Relaxed structures: Fd-3m La2Zr2O7(110) on F-43m LuNiSb(110)

1 cell of La2Zr2O7(110) on 3 of LuNiSb(110), with [1-10] along [1-1-2]; the film is strained by −0.4% and −0.4% in the plane and +0.5% along its normal. The learned potential PET-MAD placed the film on the substrate, for up to three pairs of terminations. DFT then relaxed up to 6 Å on each side of the interface, with the rest of the substrate held and the rest of the film rigid, and the same atoms of each slab alone.

The interface (20 La, 33 Lu, 33 Ni, 70 O, 33 Sb and 20 Zr atoms), relaxed in r2SCAN+rVV10:
209
Lattice="4.3831 6.1986 0 -8.7661 6.1986 0 0 0 57.6" pbc="T T F"
Sb -4.384 3.116 6.981
Sb -0.001 3.116 6.981
Sb -4.384 9.315 6.981
Lu 0 0.015 7.067
Lu -4.383 6.213 7.067
Lu 0 6.213 7.067
Ni -2.191 4.602 7.217
Ni 2.192 4.602 7.217
Ni -2.191 10.8 7.217
Lu -2.192 3.095 9.246
Lu -6.575 9.293 9.246
Lu -2.192 9.293 9.246
Ni 0 1.529 9.271
Sb -6.575 6.21 9.257
Sb -2.192 6.21 9.257
Sb 2.191 6.21 9.257
Ni -4.383 7.728 9.271
Ni 0 7.728 9.271
Sb 0 3.094 11.455
Ni -6.575 4.648 11.45
Ni -2.192 4.648 11.45
Ni 2.191 4.648 11.45
Lu -4.383 6.194 11.457
Lu 0 6.194 11.457
Sb -4.383 9.293 11.455
Sb 0 9.293 11.455
Lu -4.383 12.393 11.457
Ni 0 1.55 13.641
Lu -2.192 3.099 13.641
Lu 2.192 3.099 13.641
Sb -6.575 6.199 13.641
Sb -2.192 6.199 13.641
Sb 2.192 6.199 13.641
Ni -4.383 7.748 13.641
Ni 0 7.748 13.641
Lu -2.191 9.298 13.641
Lu 0 0 15.832
Sb -4.383 3.099 15.832
Sb 0 3.099 15.832
Ni -6.575 4.649 15.832
Ni -2.192 4.649 15.832
Ni 2.192 4.649 15.832
Lu -4.383 6.199 15.832
Lu 0 6.199 15.832
Sb -4.383 9.298 15.832
Ni 0 1.55 18.024
Lu -2.192 3.099 18.024
Lu 2.192 3.099 18.024
Sb -6.575 6.199 18.024
Sb -2.192 6.199 18.024
Sb 2.192 6.199 18.024
Ni -4.383 7.748 18.024
Ni 0 7.748 18.024
Lu -2.191 9.298 18.024
Lu 0 0 20.215
Sb -4.383 3.099 20.215
Sb 0 3.099 20.215
Ni -6.575 4.649 20.215
Ni -2.192 4.649 20.215
Ni 2.192 4.649 20.215
Lu -4.383 6.199 20.215
Lu 0 6.199 20.215
Sb -4.383 9.298 20.215
Ni 0 1.55 22.407
Lu -2.192 3.099 22.407
Lu 2.192 3.099 22.407
Sb -6.575 6.199 22.407
Sb -2.192 6.199 22.407
Sb 2.192 6.199 22.407
Ni -4.383 7.748 22.407
Ni 0 7.748 22.407
Lu -2.191 9.298 22.407
Sb 0.008 3.083 24.573
Ni 2.192 4.649 24.611
Ni -6.573 4.655 24.589
Ni -2.194 4.666 24.567
Lu -4.381 6.196 24.602
Lu 0.015 6.187 24.618
Lu 4.364 6.177 24.593
Sb -4.369 9.29 24.586
Sb -0.028 9.291 24.573
Ni -0.006 1.502 26.673
Lu -2.265 3.075 26.684
Sb -6.587 6.238 26.784
Sb -2.187 6.237 26.788
Ni -4.363 7.717 26.775
Ni -0.017 7.698 26.779
Lu -6.492 9.321 26.784
Lu -2.185 9.314 26.805
Sb 2.165 6.201 26.91
Sb -0.026 3.228 28.563
Ni -2.258 4.632 28.742
Ni -6.548 4.63 28.8
Lu -4.39 6.227 28.948
Lu 0.053 0.09 29.07
Sb -4.372 3.182 29.055
Sb -4.352 9.308 29.062
Ni 2.14 4.755 29.177
Lu -0.177 6.308 29.234
O -0.161 0.582 31.087
O 2.026 4.253 31.12
O 0.001 6.116 31.407
La -0.328 3.378 31.524
Zr 2.231 6.278 31.512
O -2.344 2.06 32.029
O -1.999 4.67 32.845
La -5.411 9.269 32.76
O 1.006 2.542 33.244
Zr -1.102 6.484 33.248
O -5.297 6.9 33.18
O -0.772 8.469 33.189
O 2.876 5.704 33.31
La -7.69 6.316 33.253
O -3.445 10.253 33.265
Zr -3.369 3.215 33.365
O 0.148 5.851 34.639
O -2.446 6.917 34.736
O -4.305 4.308 34.84
O -2.393 2.316 34.861
Zr -4.503 6.41 35.034
La -2.321 9.479 35.066
Zr 2.184 6.367 35.174
La 0.135 3.213 35.253
O -0.242 0.714 35.467
O -6.469 5.882 35.478
O -4.677 8.421 35.479
O 2.22 4.42 35.679
O 1.422 2.232 37.056
La -3.347 3.276 37.058
O -1.146 4.047 37.059
O -3.741 5.869 37.059
Zr -7.73 6.375 37.057
La -1.156 6.374 37.058
O 1.429 6.879 37.057
O -1.162 8.703 37.058
Zr -5.537 9.475 37.058
O -3.727 10.517 37.062
O -0.245 0.69 38.648
O 2.324 4.312 38.648
O -6.447 5.863 38.646
O -4.634 8.439 38.65
La -0.058 3.275 38.973
Zr -4.443 6.377 38.974
Zr 2.133 6.375 38.973
La -2.249 9.475 38.974
O -2.444 2.239 39.299
O -4.245 4.316 39.301
O 0.126 5.862 39.3
O -2.436 6.889 39.3
O 1.029 2.504 40.889
Zr -3.345 3.276 40.889
O -1.536 4.318 40.893
O 2.834 5.869 40.89
La -7.73 6.374 40.889
Zr -1.155 6.375 40.889
O -5.146 6.879 40.888
O -0.77 8.43 40.887
La -5.538 9.474 40.889
O -3.338 10.246 40.89
O -2.443 2.24 42.481
O -4.251 4.313 42.479
O 0.127 5.863 42.477
O -2.436 6.889 42.479
La -0.058 3.276 42.805
Zr -4.442 6.375 42.804
Zr 2.132 6.377 42.805
La -2.25 9.474 42.804
O -0.244 0.691 43.131
O 2.329 4.316 43.132
O -6.448 5.862 43.131
O -4.635 8.438 43.13
O 1.422 2.232 44.718
La -3.347 3.276 44.72
O -1.146 4.047 44.721
O -3.741 5.869 44.721
Zr -7.73 6.375 44.72
La -1.156 6.374 44.72
O 1.429 6.879 44.72
O -1.162 8.703 44.72
Zr -5.537 9.475 44.72
O -3.727 10.517 44.724
O -0.245 0.713 46.284
O 2.297 4.309 46.286
O -6.441 5.868 46.26
O -4.631 8.429 46.263
La 0.05 3.196 46.53
Zr 2.194 6.335 46.553
Zr -4.5 6.413 46.757
La -2.256 9.482 46.77
O -2.394 2.237 46.933
O 0.144 5.829 46.929
O -4.255 4.335 47.059
O -2.455 6.881 47.054
Zr -3.288 3.117 48.461
O 2.848 5.875 48.465
Zr -0.987 6.375 48.456
O -5.389 7.046 48.539
O -0.717 8.392 48.541
O -3.462 10.332 48.488
O 0.824 2.65 48.583
La -7.707 6.391 48.624
La -5.545 9.45 48.614
O -1.753 4.476 48.793
O -2.492 2.163 50.07
O 0.18 5.942 50.067
Zr 2.292 6.268 50.301
La -0.198 3.394 50.408
O -0.199 0.808 50.63
O 2.214 4.233 50.623

The strained slab of Fd-3m La2Zr2O7(110) alone (20 La, 70 O and 20 Zr atoms), relaxed in r2SCAN+rVV10:
110
Lattice="4.3831 6.1986 0 -8.7661 6.1986 0 0 0 33.6" pbc="T T F"
O -0.216 0.824 7.063
O 2.189 4.23 7.064
La -0.2 3.37 7.28
Zr 2.284 6.261 7.381
O -2.504 2.163 7.613
O 0.167 5.938 7.616
O -1.772 4.478 8.879
O 0.848 2.626 9.11
La -7.71 6.383 9.066
O -5.376 7.027 9.139
O -0.735 8.392 9.131
La -5.547 9.442 9.068
Zr -3.306 3.121 9.219
O 2.841 5.866 9.213
Zr -1.004 6.376 9.222
O -3.455 10.317 9.173
O -4.267 4.324 10.636
O -2.458 6.878 10.641
O -2.396 2.237 10.741
O 0.134 5.814 10.743
Zr -4.502 6.408 10.928
La -2.271 9.479 10.926
La 0.031 3.205 11.149
Zr 2.182 6.332 11.13
O -0.257 0.702 11.399
O 2.294 4.31 11.398
O -6.456 5.865 11.41
O -4.639 8.43 11.41
O 1.413 2.229 12.965
La -3.355 3.273 12.967
O -1.154 4.044 12.968
O -3.749 5.866 12.967
Zr -7.738 6.372 12.966
La -1.164 6.371 12.967
O 1.421 6.876 12.966
O -1.17 8.7 12.967
Zr -5.545 9.472 12.967
O -3.736 10.514 12.971
O -0.253 0.687 14.557
O 2.315 4.309 14.557
O -6.456 5.86 14.555
O -4.643 8.436 14.559
La -0.067 3.272 14.882
Zr -4.451 6.374 14.883
Zr 2.124 6.372 14.882
La -2.258 9.472 14.883
O -2.452 2.236 15.207
O -4.254 4.313 15.21
O 0.118 5.859 15.209
O -2.444 6.886 15.209
O 1.021 2.501 16.798
Zr -3.354 3.273 16.798
O -1.544 4.315 16.802
O 2.826 5.866 16.799
La -7.739 6.371 16.798
Zr -1.164 6.372 16.797
O -5.154 6.876 16.797
O -0.778 8.427 16.796
La -5.546 9.471 16.798
O -3.346 10.243 16.799
O -2.451 2.237 18.39
O -4.259 4.309 18.388
O 0.119 5.86 18.386
O -2.445 6.886 18.388
La -0.066 3.273 18.714
Zr -4.45 6.372 18.713
Zr 2.123 6.374 18.714
La -2.258 9.47 18.713
O -0.253 0.688 19.04
O 2.321 4.313 19.041
O -6.457 5.859 19.04
O -4.644 8.435 19.039
O 1.413 2.229 20.627
La -3.355 3.273 20.629
O -1.154 4.044 20.63
O -3.749 5.866 20.63
Zr -7.738 6.372 20.629
La -1.164 6.371 20.629
O 1.421 6.876 20.628
O -1.17 8.7 20.629
Zr -5.545 9.472 20.629
O -3.736 10.514 20.633
O -0.254 0.71 22.193
O 2.288 4.306 22.195
O -6.449 5.865 22.169
O -4.64 8.426 22.172
La 0.041 3.193 22.439
Zr 2.185 6.331 22.461
Zr -4.508 6.41 22.666
La -2.265 9.479 22.679
O -2.402 2.234 22.842
O 0.135 5.826 22.838
O -4.263 4.331 22.968
O -2.463 6.878 22.963
Zr -3.296 3.114 24.37
O 2.84 5.872 24.374
Zr -0.995 6.372 24.364
O -5.397 7.043 24.448
O -0.725 8.389 24.449
O -3.47 10.329 24.397
O 0.815 2.647 24.492
La -7.715 6.388 24.533
La -5.554 9.446 24.522
O -1.762 4.472 24.701
O -2.5 2.16 25.979
O 0.172 5.939 25.975
Zr 2.283 6.265 26.21
La -0.207 3.391 26.317
O -0.207 0.804 26.539
O 2.205 4.23 26.532
